Relaxed surfaces of ZrMnSi2 (Pbam)

Miller indices refer to the conventional cell with roughly a = 9.1 Å, b = 9.9 Å, c = 7.9 Å. A slab's termination, or an adsorbate's site, needn't be the most stable one. Unless it was free, the lattice is the bulk crystal's, which may come from another functional.

A (011) slab (24 Mn, 48 Si and 24 Zr atoms, net moment 8.6 μB), relaxed in r2SCAN:
96
Lattice="9.1485 0 0 0 12.6591 0 0 0 27.2398" pbc="T T F"
Mn 0.024 3.706 7.408
Si 7.848 1.591 7.9
Zr 2.958 3.375 7.889
Zr 1.497 6.357 7.943
Zr 1.484 9.772 7.99
Si 4.14 5.835 8.21
Si 0.158 12.187 8.169
Si 8.031 5.728 8.343
Si 3.085 0.771 8.756
Mn 5.429 1.647 8.814
Si 5.83 11.37 8.77
Mn 0.864 1.747 9.002
Mn 3.713 8.049 8.998
Mn 8.419 8.079 8.956
Si 6.038 9.038 9.055
Si 4.94 4.038 9.609
Si 1.135 4.108 9.684
Si 3.54 10.404 9.655
Si 8.69 10.404 9.696
Zr 7.611 3.502 10.008
Si 1.482 7.972 10.092
Zr 6.152 6.525 10.172
Zr 7.57 0.209 10.351
Mn 0.017 6.083 10.523
Mn 4.533 12.447 10.508
Zr 2.987 5.74 10.843
Zr 1.569 12.095 10.795
Zr 3.043 2.441 10.974
Si 6.071 10.538 11.041
Si 5.689 1.834 11.406
Si 0.37 1.958 11.367
Si 4.21 8.27 11.352
Si 8.22 8.083 11.511
Si 1.468 9.488 11.891
Mn 5.326 4.199 12.036
Mn 0.771 4.209 12.116
Mn 3.761 10.5 12.085
Mn 8.367 10.492 12.072
Si 7.644 5.201 12.231
Si 3.416 0.196 12.718
Si 0.976 6.613 12.696
Si 8.805 0.112 12.814
Si 4.912 6.439 12.784
Si 3.07 4.141 13.144
Zr 6.102 12.291 13.19
Zr 7.549 2.598 13.292
Zr 6.158 8.951 13.321
Mn 4.565 2.209 13.561
Mn 9.139 8.61 13.679
Zr 1.584 1.868 13.919
Zr 2.974 8.221 13.948
Zr 1.528 11.187 14.05
Si 7.644 6.677 14.096
Si 4.231 10.707 14.426
Si 5.55 4.206 14.544
Si 0.338 4.38 14.455
Si 7.99 10.623 14.521
Si 3.07 5.618 15.008
Mn 5.345 6.61 15.124
Mn 3.793 0.326 15.168
Mn 8.335 0.319 15.155
Mn 0.752 6.62 15.203
Si 6.042 1.331 15.348
Si 3.646 2.736 15.729
Si 1.115 8.984 15.833
Si 8.785 2.549 15.887
Si 4.945 8.861 15.873
Si 1.497 0.28 16.199
Zr 7.617 8.378 16.266
Zr 7.561 5.079 16.397
Zr 6.144 11.383 16.445
Mn 4.591 4.735 16.716
Mn 9.107 11.031 16.732
Zr 2.996 10.609 16.888
Si 6.056 2.847 17.148
Zr 1.578 4.294 17.067
Zr 3.037 7.317 17.232
Si 4.116 0.415 17.544
Si 8.114 0.415 17.584
Si 5.709 6.711 17.556
Si 0.366 6.781 17.631
Si 1.464 1.781 18.185
Mn 8.287 2.77 18.241
Mn 5.438 9.072 18.237
Mn 3.845 2.74 18.284
Mn 0.855 9.172 18.426
Si 7.659 10.048 18.484
Si 1.256 12.108 18.47
Si 3.456 5.091 18.897
Si 8.714 4.984 19.03
Si 4.733 11.29 19.071
Zr 6.059 1.047 19.25
Zr 6.072 4.461 19.297
Si 3.273 9.228 19.34
Zr 7.532 7.444 19.351
Mn 4.598 7.113 19.832

A (011) slab (24 Mn, 48 Si and 24 Zr atoms), relaxed in r2SCAN:
96
Lattice="9.1485 0 0 0 12.6591 0 0 0 27.247" pbc="T T F"
Mn 4.553 12.488 7.419
Zr 3.045 2.46 7.918
Si 5.891 10.345 7.947
Zr 1.642 12.183 7.893
Zr 3.131 5.837 7.996
Si 0.412 1.958 8.207
Si 4.397 8.285 8.194
Si 5.643 1.866 8.359
Si 7.922 7.465 8.776
Si 1.468 9.58 8.756
Mn 8.293 10.417 8.844
Mn 0.819 4.2 8.958
Mn 5.283 4.189 9.002
Mn 3.699 10.521 8.982
Si 7.59 5.15 9.06
Si 8.777 0.167 9.587
Si 1.065 6.547 9.645
Si 3.441 0.24 9.684
Si 5.04 6.498 9.735
Zr 6.112 12.277 10.023
Si 3.072 4.079 10.092
Zr 7.554 2.642 10.166
Zr 6.144 8.98 10.35
Mn 4.537 2.201 10.538
Mn 0.031 8.56 10.504
Zr 1.572 1.852 10.839
Zr 2.992 8.21 10.786
Zr 1.514 11.229 10.972
Si 7.628 6.652 11.053
Si 0.323 4.413 11.331
Si 8.016 10.585 11.419
Si 4.203 10.719 11.366
Si 5.517 4.196 11.522
Si 3.09 5.625 11.879
Mn 8.37 0.319 12.018
Mn 3.78 0.31 12.123
Mn 0.786 6.635 12.074
Mn 5.338 6.605 12.096
Si 6.06 1.333 12.234
Si 3.602 2.709 12.717
Si 1.14 8.981 12.709
Si 8.769 2.576 12.765
Si 4.911 8.88 12.822
Si 1.471 0.25 13.153
Zr 7.605 8.402 13.201
Zr 7.542 5.074 13.323
Zr 6.153 11.373 13.298
Mn 9.124 10.991 13.566
Mn 4.549 4.729 13.679
Zr 1.579 4.347 13.948
Zr 2.968 10.646 13.923
Zr 3.031 7.318 14.045
Si 6.046 2.811 14.092
Si 0.337 6.84 14.424
Si 8.177 0.352 14.529
Si 4.194 0.485 14.481
Si 5.714 6.739 14.538
Si 1.486 1.728 15.011
Mn 8.355 2.75 15.123
Mn 0.764 9.116 15.15
Mn 3.795 2.742 15.228
Mn 5.36 9.085 15.173
Si 7.665 10.096 15.367
Si 0.942 11.524 15.723
Si 3.442 5.135 15.827
Si 8.777 5.001 15.88
Si 4.897 11.307 15.915
Si 3.054 9.068 16.194
Zr 6.088 4.491 16.273
Zr 6.146 1.209 16.407
Zr 7.567 7.51 16.46
Mn 9.111 0.86 16.708
Mn 4.606 7.161 16.743
Zr 1.57 6.74 16.895
Zr 2.98 0.419 17.08
Zr 1.538 3.443 17.223
Si 7.647 11.641 17.154
Si 0.466 9.221 17.511
Si 8.016 2.821 17.562
Si 5.639 9.173 17.601
Si 4.203 2.894 17.658
Si 3.017 10.57 18.187
Mn 0.709 11.531 18.244
Mn 8.273 5.198 18.263
Mn 5.394 11.52 18.287
Mn 3.718 5.303 18.403
Si 6.043 6.14 18.49
Si 3.346 8.254 18.47
Si 1.069 1.195 18.887
Si 4.986 1.103 19.038
Si 8.97 7.434 19.052
Zr 7.705 9.884 19.25
Zr 7.62 0.602 19.328
Si 1.316 5.375 19.299
Zr 6.216 3.537 19.353
Mn 9.127 3.232 19.827
